Relaxed surfaces of ZrMnGe (Pnma)

Miller indices refer to the conventional cell with roughly a = 6.8 Å, b = 3.9 Å, c = 7.8 Å. A slab's termination, or an adsorbate's site, needn't be the most stable one. Unless it was free, the lattice is the bulk crystal's, which may come from another functional.

A (101) slab (8 Ge, 8 Mn and 8 Zr atoms), relaxed in r2SCAN:
24
Lattice="3.9112 0 0 0 10.3053 0 0 0 23.7446" pbc="T T F"
Ge 0.978 7.88 7.481
Zr 2.933 9.825 7.713
Zr 0.978 5.135 7.945
Mn 2.933 2.811 8.339
Ge 0.978 1.211 8.7
Mn 2.933 7.155 8.908
Mn 0.978 9.115 9.776
Ge 2.933 4.812 9.894
Mn 0.978 3.238 10.301
Zr 2.933 0.928 10.838
Zr 0.978 6.33 11.136
Ge 2.933 8.371 11.199
Ge 0.978 1.934 12.545
Zr 2.933 3.975 12.609
Zr 0.978 9.377 12.906
Mn 2.933 7.067 13.443
Ge 0.978 5.493 13.85
Mn 2.933 1.19 13.969
Mn 0.978 3.151 14.837
Ge 2.933 9.094 15.044
Mn 0.978 7.494 15.405
Zr 2.933 5.17 15.799
Zr 0.978 0.481 16.032
Ge 2.933 2.425 16.263

A (101) slab with F added as an adsorbate (1 F, 16 Ge, 16 Mn and 16 Zr atoms, net moment 1.4 μB), relaxed in r2SCAN with the first 24 atoms held:
49
Lattice="7.8224 0 0 0 10.3053 0 0 0 23.7446" pbc="T T F"
Ge 0.978 7.88 6.231
Ge 4.889 7.88 6.231
Zr 2.933 9.825 6.463
Zr 6.845 9.825 6.463
Zr 0.978 5.135 6.695
Zr 4.889 5.135 6.695
Mn 2.933 2.811 7.089
Mn 6.845 2.811 7.089
Ge 0.978 1.211 7.45
Ge 4.889 1.211 7.45
Mn 2.933 7.155 7.658
Mn 6.845 7.155 7.658
Mn 0.978 9.115 8.526
Mn 4.889 9.115 8.526
Ge 2.933 4.812 8.644
Ge 6.845 4.812 8.644
Mn 0.978 3.238 9.051
Mn 4.889 3.238 9.051
Zr 2.933 0.928 9.588
Zr 6.845 0.928 9.588
Zr 0.978 6.33 9.886
Zr 4.889 6.33 9.886
Ge 2.933 8.371 9.949
Ge 6.845 8.371 9.949
Ge 0.978 1.938 11.282
Ge 4.889 1.925 11.29
Zr 2.956 3.976 11.365
Zr 6.822 3.976 11.364
Zr 0.978 9.376 11.658
Zr 4.889 9.374 11.662
Mn 2.958 7.068 12.197
Mn 6.82 7.068 12.196
Ge 0.978 5.521 12.54
Mn 2.927 1.193 12.716
Mn 6.851 1.193 12.717
Ge 4.889 5.474 12.683
Mn 0.978 3.158 13.531
Mn 4.889 3.113 13.581
Ge 2.957 9.104 13.801
Ge 6.821 9.105 13.8
Mn 0.977 7.583 14.105
Mn 4.889 7.475 14.236
Zr 2.792 5.19 14.588
Zr 6.986 5.191 14.587
Zr 0.978 0.493 14.751
Zr 4.889 0.499 14.806
Ge 2.926 2.453 15.005
Ge 6.852 2.453 15.006
F 0.979 5.953 15.718

A (101) slab (16 Ge, 16 Mn and 16 Zr atoms), relaxed in r2SCAN with the first 24 atoms held:
48
Lattice="7.8224 0 0 0 10.3053 0 0 0 23.7446" pbc="T T F"
Ge 0.978 7.88 6.231
Ge 4.889 7.88 6.231
Zr 2.933 9.825 6.463
Zr 6.845 9.825 6.463
Zr 0.978 5.135 6.695
Zr 4.889 5.135 6.695
Mn 2.933 2.811 7.089
Mn 6.845 2.811 7.089
Ge 0.978 1.211 7.45
Ge 4.889 1.211 7.45
Mn 2.933 7.155 7.658
Mn 6.845 7.155 7.658
Mn 0.978 9.115 8.526
Mn 4.889 9.115 8.526
Ge 2.933 4.812 8.644
Ge 6.845 4.812 8.644
Mn 0.978 3.238 9.051
Mn 4.889 3.238 9.051
Zr 2.933 0.928 9.588
Zr 6.845 0.928 9.588
Zr 0.978 6.33 9.886
Zr 4.889 6.33 9.886
Ge 2.933 8.371 9.949
Ge 6.845 8.371 9.949
Ge 0.978 1.938 11.292
Ge 4.889 1.939 11.296
Zr 2.931 3.979 11.36
Zr 6.847 3.979 11.36
Zr 0.978 9.378 11.654
Zr 4.889 9.381 11.657
Mn 2.936 7.07 12.194
Mn 6.843 7.07 12.194
Ge 0.978 5.501 12.602
Ge 4.889 5.492 12.599
Mn 2.93 1.199 12.718
Mn 6.848 1.199 12.719
Mn 0.978 3.156 13.585
Mn 4.889 3.154 13.587
Ge 2.935 9.102 13.793
Ge 6.843 9.103 13.792
Mn 4.889 7.502 14.142
Mn 0.977 7.502 14.166
Zr 2.938 5.176 14.551
Zr 6.84 5.177 14.551
Zr 0.978 0.486 14.784
Zr 4.889 0.49 14.785
Ge 2.929 2.43 15.013
Ge 6.849 2.431 15.014
